Relaxed structures: I41/amd Mo2N(001) on Fm-3m TiN(100)

1 cell of Mo2N(001) on 2 of TiN(100), with [010] along [001]; the film is strained by −0.5% and −0.5% in the plane and +0.7% along its normal. The learned potential PET-MAD placed the film on the substrate, for up to three pairs of terminations. DFT then relaxed up to 6 Å on each side of the interface, with the rest of the substrate held and the rest of the film rigid, and the same atoms of each slab alone.

The interface (12 Mo, 18 N and 12 Ti atoms), relaxed in r2SCAN+rVV10:
42
Lattice="2.9929 2.9929 0 -2.9929 2.9929 0 0 0 36" pbc="T T F"
N -2.991 2.993 6.568
N 0.001 2.993 6.568
Ti -1.496 4.487 6.75
Ti 1.497 4.487 6.75
N -1.497 4.488 8.731
N 1.496 4.488 8.731
Ti -0.002 2.991 8.751
Ti 2.991 2.991 8.751
Ti 1.494 1.496 10.831
Ti 1.494 4.489 10.831
N 0 2.992 10.861
N 0 5.984 10.861
N 1.494 4.489 12.95
N 1.495 1.496 12.95
Ti -0.002 2.992 12.981
Ti 2.991 2.992 12.981
N -0.002 2.992 15.106
Ti -1.496 4.486 15.058
Ti 1.496 4.487 15.073
N 0 5.983 15.093
Ti 0.001 2.989 17.183
Ti 2.979 3.004 17.184
N -1.496 4.486 17.202
N 1.491 4.492 17.179
Mo 1.485 1.506 19.337
Mo 1.541 4.438 19.293
N 0.051 5.933 19.274
Mo -0.026 3.015 21.143
Mo 2.886 3.1 21.317
N 1.392 4.591 21.401
Mo 1.417 1.574 23.187
N -0.084 3.074 23.254
Mo 1.384 4.598 23.454
Mo 2.897 3.088 25.092
N 1.39 1.601 25.284
Mo -0.11 3.094 25.35
N 2.892 3.085 27.172
Mo 1.383 4.597 27.298
Mo 1.382 1.605 27.415
Mo -0.051 3.04 29.139
Mo 2.836 3.142 29.173
N 1.336 4.642 29.48

The strained slab of I41/amd Mo2N(001) alone (12 Mo and 6 N atoms), relaxed in r2SCAN+rVV10:
18
Lattice="2.9929 2.9929 0 -2.9929 2.9929 0 0 0 24" pbc="T T F"
N -0.104 0.116 6.791
Mo -1.599 1.613 7.087
Mo 1.393 1.612 7.17
Mo -0.097 3.103 8.833
Mo -0.101 0.111 8.957
N -1.596 1.608 9.1
Mo 1.398 1.608 10.934
N -0.1 3.105 10.98
Mo -1.598 1.609 11.201
Mo -0.089 0.103 12.821
N 1.397 1.609 13.014
Mo -0.102 3.102 13.08
N -0.094 0.1 14.902
Mo -1.602 1.612 15.028
Mo 1.389 1.613 15.145
Mo -0.149 0.157 16.903
Mo -0.044 3.048 16.869
N -1.65 1.657 17.21
